Relaxed surfaces of Mg2NCl (R-3m)

Miller indices refer to the conventional cell with roughly a = 3.3 Å, c = 17.6 Å. A slab's termination, or an adsorbate's site, needn't be the most stable one. Unless it was free, the lattice is the bulk crystal's, which may come from another functional.

A (0001) slab (6 Cl, 12 Mg and 6 N atoms), relaxed in r2SCAN:
24
Lattice="3.2932 0 0 0 5.7041 0 0 0 32.137" pbc="T T F"
Cl 0 0.203 7.343
Mg 1.647 4.896 9.047
Mg 0 1.833 9.196
N 0 3.812 10.036
N 1.647 0.98 10.221
Mg 1.647 2.907 11.08
Mg 0 0 11.169
Cl 0 1.905 13.141
Cl 1.647 4.736 13.053
Mg 1.647 0.96 15.065
Mg 0 3.793 15.069
N 0 0 16.068
N 1.647 2.852 16.068
Mg 0 1.911 17.068
Mg 1.647 4.744 17.072
Cl 0 3.799 18.996
Cl 1.647 0.968 19.084
Mg 0 0 20.968
Mg 1.647 2.797 21.057
N 1.647 4.724 21.916
N 0 1.892 22.101
Mg 0 3.871 22.941
Mg 1.647 0.808 23.09
Cl 0 5.501 24.794

A (0001) slab (3 Cl, 6 Mg and 3 N atoms), relaxed in r2SCAN with the first 4 atoms held:
12
Lattice="3.2932 0 0 -1.6466 2.852 0 0 0 30.1694" pbc="T T F"
Cl 0 1.901 13.099
Mg 1.647 0.951 15.067
N 0 0 16.068
Mg 0 1.901 17.07
Cl 0 0 7.256
Mg 0 1.901 8.759
N 1.647 0.951 10.105
Mg 0 0 11.005
Cl 1.647 0.951 19.176
Mg 0 0 21.035
N 0 1.901 22.098
Mg 1.647 0.951 23.059
